Relaxed surfaces of ScSnTe3 (P21/m)

Miller indices refer to the conventional cell with roughly a = 7.5 Å, b = 4.2 Å, c = 10.5 Å, beta = 90.6°. A slab's termination, or an adsorbate's site, needn't be the most stable one. Unless it was free, the lattice is the bulk crystal's, which may come from another functional.

A (001) slab (2 Sc, 2 Sn and 6 Te atoms), relaxed in r2SCAN:
10
Lattice="4.1759 0 0 0 7.4735 0 0 0 22.0056" pbc="T T F"
Te 1.044 2.939 7.452
Te 3.132 6.946 7.577
Sn 3.132 4.357 8.88
Sc 1.044 0.606 9.215
Te 3.132 1.844 10.976
Te 1.044 5.731 11.029
Sc 3.132 6.969 12.79
Sn 1.044 3.218 13.125
Te 1.044 0.628 14.429
Te 3.132 4.635 14.554
